Relaxed structures from a DFT study of the reaction GaMe3 → GaMe2* + Me* (dissociative adsorption) on bare Si(100), with buckled dimers (p(2×2))

They can include metastable forms, forms that only their symmetry keeps from distorting, and reference structures, such as a clean host or a free molecule. Many lattices were held, and may come from another functional. Learned potentials proposed many of the starting structures, and made any amorphous part.

A slab (3 C, 1 Ga, 25 H and 56 Si atoms), relaxed in r2SCAN+rVV10 with the first 32 atoms held:
85
Lattice="10.8715 0 0 0 10.8715 0 0 0 27.5" pbc="T T F"
H 0.814 0.797 6.007
H 6.227 0.815 6
H 1.92 1.904 6.007
H 7.338 1.927 6
H 3.515 3.532 6.007
H 8.969 3.509 6
H 4.622 4.638 6.007
H 10.08 4.62 6
H 6.25 6.233 6.007
H 0.791 6.251 6
H 7.356 7.339 6.007
H 1.903 7.362 6
H 3.533 8.945 6
H 8.951 8.968 6.007
H 4.644 10.056 6
H 10.057 10.074 6.007
Si 0 0 6.928
Si 5.436 0 6.928
Si 2.718 2.718 6.928
Si 8.154 2.718 6.928
Si 0 5.436 6.928
Si 5.436 5.436 6.928
Si 2.718 8.154 6.928
Si 8.154 8.154 6.928
Si 4.077 1.359 8.287
Si 9.513 1.359 8.287
Si 1.359 4.077 8.287
Si 6.795 4.077 8.287
Si 4.077 6.795 8.287
Si 9.513 6.795 8.287
Si 1.359 9.513 8.287
Si 6.795 9.513 8.287
Si 8.143 0.01 9.645
Si 5.478 2.678 9.643
Si 10.826 2.764 9.639
Si 2.706 5.446 9.645
Si 8.171 5.419 9.641
Si 0.038 8.113 9.644
Si 5.394 8.196 9.636
Si 2.727 10.863 9.643
Si 1.334 1.382 10.898
Si 4.096 4.061 10.906
Si 6.778 6.812 10.888
Si 9.523 9.489 10.912
Si 6.821 1.348 11.093
Si 9.497 4.092 11.103
Si 1.369 6.77 11.094
Si 4.06 9.53 11.087
Si 0 0 12.226
Si 2.715 2.717 12.225
Si 5.475 5.407 12.209
Si 8.167 8.122 12.221
Si 5.433 0.009 12.485
Si 8.152 2.72 12.515
Si 10.866 5.439 12.515
Si 2.715 8.154 12.484
Si 4.075 1.505 13.746
Si 4.21 6.755 13.698
Si 6.84 9.409 13.713
Si 1.216 9.513 13.746
Si 9.676 1.369 13.765
Si 1.359 3.925 13.764
Si 6.684 4.13 13.754
Si 9.449 6.902 13.756
Si 2.028 0.69 14.503
Si 3.433 4.7 14.482
Si 8.904 10.17 14.486
Si 7.694 5.883 14.975
Si 6.013 7.613 14.997
Si 0.456 2.273 15.227
Si 5.024 3.153 15.167
Si 10.435 8.563 15.164
H 4.086 10.499 16.447
H 8.943 4.605 16.696
C 8.178 5.388 16.727
H 2.603 9.537 16.713
Ga 4.605 8.001 16.879
C 3.635 9.704 17.046
H 7.313 5 17.272
H 8.586 6.243 17.273
H 4.598 5.551 17.721
C 4.251 6.512 18.107
H 3.591 10.024 18.091
H 3.183 6.444 18.331
H 4.773 6.711 19.049

A slab (3 C, 1 Ga, 25 H and 56 Si atoms), relaxed in r2SCAN+rVV10 with the first 32 atoms held:
85
Lattice="10.8715 0 0 0 10.8715 0 0 0 27.5" pbc="T T F"
H 0.814 0.797 6.007
H 6.227 0.815 6
H 1.92 1.904 6.007
H 7.338 1.927 6
H 3.515 3.532 6.007
H 8.969 3.509 6
H 4.622 4.638 6.007
H 10.08 4.62 6
H 6.25 6.233 6.007
H 0.791 6.251 6
H 7.356 7.339 6.007
H 1.903 7.362 6
H 3.533 8.945 6
H 8.951 8.968 6.007
H 4.644 10.056 6
H 10.057 10.074 6.007
Si 0 0 6.928
Si 5.436 0 6.928
Si 2.718 2.718 6.928
Si 8.154 2.718 6.928
Si 0 5.436 6.928
Si 5.436 5.436 6.928
Si 2.718 8.154 6.928
Si 8.154 8.154 6.928
Si 4.077 1.359 8.287
Si 9.513 1.359 8.287
Si 1.359 4.077 8.287
Si 6.795 4.077 8.287
Si 4.077 6.795 8.287
Si 9.513 6.795 8.287
Si 1.359 9.513 8.287
Si 6.795 9.513 8.287
Si 8.142 0.006 9.647
Si 5.478 2.681 9.643
Si 10.829 2.761 9.637
Si 2.712 5.448 9.647
Si 8.175 5.415 9.634
Si 0.037 8.112 9.642
Si 5.389 8.201 9.635
Si 2.721 10.868 9.648
Si 1.329 1.389 10.911
Si 4.088 4.048 10.917
Si 6.781 6.808 10.871
Si 9.54 9.5 10.918
Si 6.815 1.344 11.088
Si 9.499 4.091 11.093
Si 1.375 6.776 11.087
Si 4.057 9.534 11.091
Si 2.721 2.711 12.245
Si 5.453 5.449 12.208
Si 8.139 8.135 12.207
Si 0.004 10.87 12.246
Si 5.409 0.038 12.489
Si 8.177 2.697 12.496
Si 0.023 5.413 12.495
Si 2.682 8.183 12.487
Si 6.653 4.045 13.734
Si 4.152 6.763 13.689
Si 9.548 6.937 13.732
Si 6.83 9.44 13.69
Si 9.69 1.383 13.794
Si 3.992 1.47 13.755
Si 1.341 3.9 13.79
Si 1.255 9.604 13.751
Si 3.4 4.698 14.476
Si 7.57 6.023 14.502
Si 8.895 10.195 14.475
Si 2.209 0.513 14.977
Si 5.914 7.678 14.968
Si 10.458 8.611 15.143
Si 4.984 3.136 15.157
Si 0.484 2.238 15.262
H 3.639 9.98 16.396
C 2.864 10.725 16.63
H 3.32 0.641 17.235
H 2.08 10.232 17.21
H 2.961 7.292 17.347
Ga 5.324 8.217 17.255
H 6.51 10.467 17.468
H 4.088 6.13 18.045
C 3.832 7.194 18.002
C 6.376 9.611 18.136
H 7.372 9.221 18.371
H 3.562 7.536 19.003
H 5.905 9.95 19.061

A slab (3 C, 1 Ga, 25 H and 56 Si atoms), relaxed in r2SCAN+rVV10 with the first 32 atoms held:
85
Lattice="10.8715 0 0 0 10.8715 0 0 0 27.5" pbc="T T F"
H 0.814 0.797 6.007
H 6.227 0.815 6
H 1.92 1.904 6.007
H 7.338 1.927 6
H 3.515 3.532 6.007
H 8.969 3.509 6
H 4.622 4.638 6.007
H 10.08 4.62 6
H 6.25 6.233 6.007
H 0.791 6.251 6
H 7.356 7.339 6.007
H 1.903 7.362 6
H 3.533 8.945 6
H 8.951 8.968 6.007
H 4.644 10.056 6
H 10.057 10.074 6.007
Si 0 0 6.928
Si 5.436 0 6.928
Si 2.718 2.718 6.928
Si 8.154 2.718 6.928
Si 0 5.436 6.928
Si 5.436 5.436 6.928
Si 2.718 8.154 6.928
Si 8.154 8.154 6.928
Si 4.077 1.359 8.287
Si 9.513 1.359 8.287
Si 1.359 4.077 8.287
Si 6.795 4.077 8.287
Si 4.077 6.795 8.287
Si 9.513 6.795 8.287
Si 1.359 9.513 8.287
Si 6.795 9.513 8.287
Si 8.126 0.033 9.638
Si 5.471 2.688 9.632
Si 10.846 2.748 9.646
Si 8.185 5.4 9.648
Si 2.682 5.472 9.635
Si 0.012 8.131 9.641
Si 2.742 10.855 9.645
Si 5.421 8.158 9.655
Si 1.337 1.345 10.921
Si 4.07 4.071 10.868
Si 6.812 6.769 10.939
Si 9.484 9.506 10.901
Si 6.81 1.382 11.092
Si 9.521 4.077 11.105
Si 1.34 6.798 11.088
Si 4.09 9.521 11.073
Si 10.808 0.018 12.231
Si 2.674 2.774 12.196
Si 5.403 5.399 12.235
Si 8.141 8.154 12.259
Si 8.194 2.692 12.525
Si 10.844 5.468 12.517
Si 2.698 8.194 12.453
Si 5.48 10.855 12.47
Si 4.037 1.441 13.667
Si 1.394 4.002 13.734
Si 4.104 6.745 13.682
Si 1.216 9.558 13.715
Si 9.569 1.219 13.805
Si 6.87 4.235 13.779
Si 9.412 6.91 13.763
Si 6.99 9.576 13.802
Si 1.946 0.774 14.455
Si 4.843 3.438 14.512
Si 6.158 7.522 14.468
Si 3.133 5.031 14.971
Si 10.292 8.725 15.007
Si 0.393 2.324 15.074
Si 7.732 5.946 15.148
Si 8.615 10.477 15.28
H 0.858 7.291 16.41
C 0.115 8.067 16.645
H 3.739 8.087 17
H 0.602 8.851 17.23
Ga 2.79 5.735 17.267
H 10.201 7.609 17.252
H 4.932 7.023 17.742
C 3.872 7.298 17.747
H 0.609 4.582 17.891
C 1.548 4.767 18.419
H 1.97 3.789 18.67
H 3.615 7.695 18.731
H 1.347 5.313 19.343

A slab (3 C, 1 Ga, 25 H and 56 Si atoms), relaxed in r2SCAN+rVV10 with the first 32 atoms held:
85
Lattice="10.8715 0 0 0 10.8715 0 0 0 27.5" pbc="T T F"
H 0.814 0.797 6.007
H 6.227 0.815 6
H 1.92 1.904 6.007
H 7.338 1.927 6
H 3.515 3.532 6.007
H 8.969 3.509 6
H 4.622 4.638 6.007
H 10.08 4.62 6
H 6.25 6.233 6.007
H 0.791 6.251 6
H 7.356 7.339 6.007
H 1.903 7.362 6
H 3.533 8.945 6
H 8.951 8.968 6.007
H 4.644 10.056 6
H 10.057 10.074 6.007
Si 0 0 6.928
Si 5.436 0 6.928
Si 2.718 2.718 6.928
Si 8.154 2.718 6.928
Si 0 5.436 6.928
Si 5.436 5.436 6.928
Si 2.718 8.154 6.928
Si 8.154 8.154 6.928
Si 4.077 1.359 8.287
Si 9.513 1.359 8.287
Si 1.359 4.077 8.287
Si 6.795 4.077 8.287
Si 4.077 6.795 8.287
Si 9.513 6.795 8.287
Si 1.359 9.513 8.287
Si 6.795 9.513 8.287
Si 8.147 0.007 9.645
Si 5.471 2.683 9.639
Si 10.84 2.755 9.643
Si 8.172 5.422 9.64
Si 2.696 5.458 9.641
Si 0.043 8.111 9.64
Si 5.397 8.186 9.642
Si 2.731 10.856 9.643
Si 1.347 1.367 10.912
Si 4.083 4.067 10.894
Si 6.789 6.807 10.903
Si 9.538 9.489 10.905
Si 6.808 1.346 11.081
Si 9.512 4.103 11.088
Si 1.371 6.787 11.105
Si 4.05 9.516 11.089
Si 2.676 2.771 12.227
Si 5.389 5.476 12.215
Si 8.155 8.156 12.231
Si 10.87 10.867 12.239
Si 8.173 2.708 12.469
Si 0.005 5.436 12.516
Si 2.72 8.153 12.52
Si 5.443 10.856 12.471
Si 4.003 1.409 13.715
Si 6.743 4.145 13.706
Si 6.787 9.369 13.747
Si 9.66 1.37 13.754
Si 1.419 3.999 13.78
Si 4.166 6.732 13.766
Si 9.523 6.952 13.766
Si 1.203 9.502 13.78
Si 1.916 0.722 14.494
Si 4.649 3.503 14.475
Si 7.435 6.23 14.474
Si 8.833 10.194 14.478
Si 3.078 5.086 15.09
Si 0.418 2.341 15.179
Si 5.826 7.729 15.16
Si 10.395 8.623 15.202
H 1.817 8.016 16.801
H 3.58 8.224 16.956
H 0.365 5.104 17.445
C 2.696 7.756 17.4
Ga 2.872 5.782 17.625
H 5.457 5.492 17.767
H 1.309 3.742 18.076
C 1.196 4.829 18.102
H 4.641 3.979 18.22
C 4.599 5.07 18.299
H 2.552 8.198 18.394
H 0.914 5.112 19.123
H 4.711 5.331 19.358

A slab (3 C, 1 Ga, 25 H and 56 Si atoms), relaxed in r2SCAN+rVV10 with the first 32 atoms held:
85
Lattice="10.8715 0 0 0 10.8715 0 0 0 27.5" pbc="T T F"
H 0.814 0.797 6.007
H 6.227 0.815 6
H 1.92 1.904 6.007
H 7.338 1.927 6
H 3.515 3.532 6.007
H 8.969 3.509 6
H 4.622 4.638 6.007
H 10.08 4.62 6
H 6.25 6.233 6.007
H 0.791 6.251 6
H 7.356 7.339 6.007
H 1.903 7.362 6
H 3.533 8.945 6
H 8.951 8.968 6.007
H 4.644 10.056 6
H 10.057 10.074 6.007
Si 0 0 6.928
Si 5.436 0 6.928
Si 2.718 2.718 6.928
Si 8.154 2.718 6.928
Si 0 5.436 6.928
Si 5.436 5.436 6.928
Si 2.718 8.154 6.928
Si 8.154 8.154 6.928
Si 4.077 1.359 8.287
Si 9.513 1.359 8.287
Si 1.359 4.077 8.287
Si 6.795 4.077 8.287
Si 4.077 6.795 8.287
Si 9.513 6.795 8.287
Si 1.359 9.513 8.287
Si 6.795 9.513 8.287
Si 8.122 0.039 9.636
Si 10.848 2.745 9.639
Si 8.18 5.406 9.641
Si 0.023 8.135 9.638
Si 5.42 8.174 9.64
Si 2.751 10.84 9.639
Si 5.447 2.699 9.65
Si 2.694 5.445 9.655
Si 1.368 1.354 10.894
Si 6.787 6.775 10.909
Si 9.499 9.52 10.895
Si 4.059 4.054 10.955
Si 6.794 1.379 11.085
Si 9.514 4.074 11.087
Si 1.355 6.801 11.077
Si 4.094 9.511 11.085
Si 10.835 0.043 12.201
Si 5.44 5.422 12.248
Si 8.143 8.158 12.219
Si 2.666 2.69 12.294
Si 8.137 2.74 12.499
Si 0.001 5.451 12.477
Si 2.752 8.127 12.471
Si 5.458 10.865 12.485
Si 9.523 1.251 13.719
Si 1.424 4.047 13.748
Si 6.751 4.215 13.749
Si 9.387 6.82 13.734
Si 1.335 9.594 13.687
Si 4.145 1.486 13.792
Si 4.088 6.644 13.779
Si 6.947 9.51 13.754
Si 6.154 7.445 14.491
Si 10.117 8.915 14.465
Si 2.11 0.725 14.553
Si 0.358 2.324 14.929
Si 5.023 3.258 15.013
Si 3.145 4.935 15.091
Si 7.737 5.88 15.14
Si 8.574 10.492 15.185
H 9.822 3.337 16.644
C 10.735 2.733 16.692
H 0.635 3.314 17.199
Ga 4.1 4.017 17.196
H 10.517 1.835 17.274
H 2.63 1.874 17.396
H 5.655 6.062 17.551
C 3.112 2.566 18.092
C 5.19 5.315 18.195
H 3.837 2.001 18.686
H 5.981 4.788 18.737
H 2.351 2.962 18.768
H 4.547 5.822 18.92

A slab (3 C, 1 Ga, 25 H and 56 Si atoms), relaxed in r2SCAN+rVV10 with the first 32 atoms held:
85
Lattice="10.8715 0 0 0 10.8715 0 0 0 27.5" pbc="T T F"
H 0.814 0.797 6.007
H 6.227 0.815 6
H 1.92 1.904 6.007
H 7.338 1.927 6
H 3.515 3.532 6.007
H 8.969 3.509 6
H 4.622 4.638 6.007
H 10.08 4.62 6
H 6.25 6.233 6.007
H 0.791 6.251 6
H 7.356 7.339 6.007
H 1.903 7.362 6
H 3.533 8.945 6
H 8.951 8.968 6.007
H 4.644 10.056 6
H 10.057 10.074 6.007
Si 0 0 6.928
Si 5.436 0 6.928
Si 2.718 2.718 6.928
Si 8.154 2.718 6.928
Si 0 5.436 6.928
Si 5.436 5.436 6.928
Si 2.718 8.154 6.928
Si 8.154 8.154 6.928
Si 4.077 1.359 8.287
Si 9.513 1.359 8.287
Si 1.359 4.077 8.287
Si 6.795 4.077 8.287
Si 4.077 6.795 8.287
Si 9.513 6.795 8.287
Si 1.359 9.513 8.287
Si 6.795 9.513 8.287
Si 8.143 0.011 9.644
Si 5.478 2.676 9.634
Si 10.834 2.757 9.647
Si 8.168 5.424 9.645
Si 2.698 5.455 9.636
Si 0.044 8.109 9.637
Si 5.397 8.192 9.648
Si 2.73 10.858 9.645
Si 1.348 1.375 10.914
Si 4.09 4.06 10.875
Si 6.779 6.806 10.913
Si 9.535 9.49 10.895
Si 6.81 1.344 11.091
Si 9.495 4.095 11.098
Si 1.373 6.781 11.098
Si 4.058 9.53 11.098
Si 2.708 2.75 12.209
Si 5.404 5.443 12.203
Si 8.162 8.155 12.229
Si 10.87 10.864 12.229
Si 5.439 0.007 12.501
Si 8.147 2.715 12.501
Si 0.004 5.428 12.505
Si 2.726 8.149 12.507
Si 4.032 1.497 13.729
Si 1.428 3.972 13.733
Si 6.658 4.125 13.725
Si 4.185 6.722 13.728
Si 9.65 1.35 13.759
Si 9.528 6.945 13.76
Si 6.802 9.373 13.76
Si 1.21 9.499 13.76
Si 1.974 0.703 14.476
Si 7.453 6.181 14.475
Si 8.859 10.162 14.513
Si 4.845 3.313 15.033
Si 3.134 5.021 14.984
Si 0.451 2.306 15.139
Si 5.846 7.698 15.139
Si 10.444 8.581 15.222
H 6.166 2.037 16.721
H 3.031 8.472 16.683
C 5.374 2.79 16.765
H 10.588 5.121 16.751
Ga 2.066 6.114 16.874
H 4.525 2.367 17.31
H 5.749 3.652 17.323
C 2.823 7.804 17.524
C 0.4 5.351 17.575
H 3.776 7.63 18.033
H 0.597 4.408 18.094
H 2.129 8.298 18.208
H 10.785 6.049 18.259

A slab (3 C, 1 Ga, 25 H and 56 Si atoms), relaxed in r2SCAN+rVV10 with the first 32 atoms held:
85
Lattice="10.8715 0 0 0 10.8715 0 0 0 27.5" pbc="T T F"
H 0.814 0.797 6.007
H 6.227 0.815 6
H 1.92 1.904 6.007
H 7.338 1.927 6
H 3.515 3.532 6.007
H 8.969 3.509 6
H 4.622 4.638 6.007
H 10.08 4.62 6
H 6.25 6.233 6.007
H 0.791 6.251 6
H 7.356 7.339 6.007
H 1.903 7.362 6
H 3.533 8.945 6
H 8.951 8.968 6.007
H 4.644 10.056 6
H 10.057 10.074 6.007
Si 0 0 6.928
Si 5.436 0 6.928
Si 2.718 2.718 6.928
Si 8.154 2.718 6.928
Si 0 5.436 6.928
Si 5.436 5.436 6.928
Si 2.718 8.154 6.928
Si 8.154 8.154 6.928
Si 4.077 1.359 8.287
Si 9.513 1.359 8.287
Si 1.359 4.077 8.287
Si 6.795 4.077 8.287
Si 4.077 6.795 8.287
Si 9.513 6.795 8.287
Si 1.359 9.513 8.287
Si 6.795 9.513 8.287
Si 8.145 0.008 9.646
Si 5.478 2.676 9.636
Si 10.834 2.759 9.644
Si 8.165 5.426 9.645
Si 2.698 5.455 9.638
Si 0.045 8.11 9.641
Si 5.395 8.192 9.644
Si 2.729 10.857 9.645
Si 1.348 1.378 10.909
Si 4.09 4.062 10.881
Si 6.773 6.809 10.912
Si 9.536 9.489 10.904
Si 6.812 1.343 11.089
Si 9.503 4.102 11.092
Si 1.374 6.782 11.102
Si 4.053 9.521 11.096
Si 0 0.002 12.231
Si 2.703 2.75 12.21
Si 5.395 5.454 12.21
Si 8.154 8.153 12.233
Si 8.158 2.722 12.485
Si 0.006 5.432 12.511
Si 2.723 8.146 12.518
Si 5.435 10.87 12.487
Si 4.034 1.484 13.713
Si 1.424 3.969 13.741
Si 6.676 4.132 13.702
Si 9.654 1.368 13.757
Si 4.185 6.729 13.759
Si 9.525 6.95 13.767
Si 6.789 9.372 13.756
Si 1.208 9.509 13.763
Si 1.971 0.713 14.476
Si 7.449 6.188 14.48
Si 8.844 10.184 14.489
Si 4.884 3.287 14.994
Si 3.163 4.972 14.979
Si 0.446 2.317 15.162
Si 5.844 7.713 15.168
Si 10.419 8.615 15.21
H 6.289 2.049 16.639
H 10.754 5.481 16.642
C 5.464 2.764 16.711
Ga 2.412 5.585 17.187
H 4.651 2.298 17.276
H 5.818 3.636 17.268
C 0.482 5.618 17.544
H 0.201 6.563 18.018
H 0.244 4.807 18.241
H 4.067 7.057 18.417
H 4.576 5.382 18.57
C 3.704 6.038 18.592
H 3.248 6 19.585

A slab (3 C, 1 Ga, 25 H and 56 Si atoms), relaxed in r2SCAN+rVV10 with the first 32 atoms held:
85
Lattice="10.8715 0 0 0 10.8715 0 0 0 27.5" pbc="T T F"
H 0.814 0.798 6.007
H 6.227 0.815 6
H 1.92 1.904 6.007
H 7.338 1.927 6
H 3.515 3.532 6.007
H 8.969 3.509 6
H 4.622 4.638 6.007
H 10.08 4.62 6
H 6.25 6.233 6.007
H 0.791 6.251 6
H 7.356 7.339 6.007
H 1.903 7.362 6
H 3.533 8.945 6
H 8.951 8.968 6.007
H 4.644 10.056 6
H 10.057 10.074 6.007
Si 0 0 6.928
Si 5.436 0 6.928
Si 2.718 2.718 6.928
Si 8.154 2.718 6.928
Si 0 5.436 6.928
Si 5.436 5.436 6.928
Si 2.718 8.154 6.928
Si 8.154 8.154 6.928
Si 4.077 1.359 8.287
Si 9.513 1.359 8.287
Si 1.359 4.077 8.287
Si 6.795 4.077 8.287
Si 4.077 6.795 8.287
Si 9.513 6.795 8.287
Si 1.359 9.513 8.287
Si 6.795 9.513 8.287
Si 8.143 0.013 9.645
Si 5.477 2.68 9.644
Si 10.826 2.764 9.639
Si 2.707 5.446 9.645
Si 8.171 5.418 9.641
Si 0.041 8.111 9.642
Si 5.394 8.196 9.636
Si 2.726 10.863 9.643
Si 1.335 1.384 10.898
Si 4.1 4.067 10.911
Si 6.778 6.812 10.887
Si 9.529 9.493 10.905
Si 6.819 1.349 11.094
Si 9.496 4.091 11.103
Si 1.371 6.769 11.094
Si 4.058 9.529 11.087
Si 0 0.003 12.225
Si 2.718 2.718 12.224
Si 5.467 5.424 12.221
Si 8.184 8.113 12.209
Si 5.434 0.003 12.484
Si 8.149 2.723 12.517
Si 10.869 5.436 12.513
Si 2.709 8.156 12.488
Si 4.075 1.502 13.746
Si 4.184 6.751 13.717
Si 6.836 9.38 13.695
Si 1.212 9.514 13.748
Si 9.665 1.361 13.764
Si 1.35 3.913 13.764
Si 6.685 4.141 13.758
Si 9.461 6.905 13.753
Si 2.025 0.69 14.503
Si 3.421 4.686 14.485
Si 8.891 10.156 14.481
Si 7.706 5.896 14.974
Si 5.979 7.581 15
Si 0.444 2.265 15.227
Si 5.024 3.153 15.167
Si 10.436 8.565 15.17
H 3.088 9.503 16.456
H 8.967 4.627 16.693
C 8.202 5.409 16.725
H 4.036 0.118 16.753
Ga 5.593 8.997 16.878
C 3.88 9.948 17.064
H 7.341 5.024 17.279
H 8.613 6.268 17.263
H 8.032 8.961 17.758
C 7.089 9.405 18.081
H 3.559 9.966 18.109
H 7.216 10.489 18.164
H 6.85 9.027 19.081
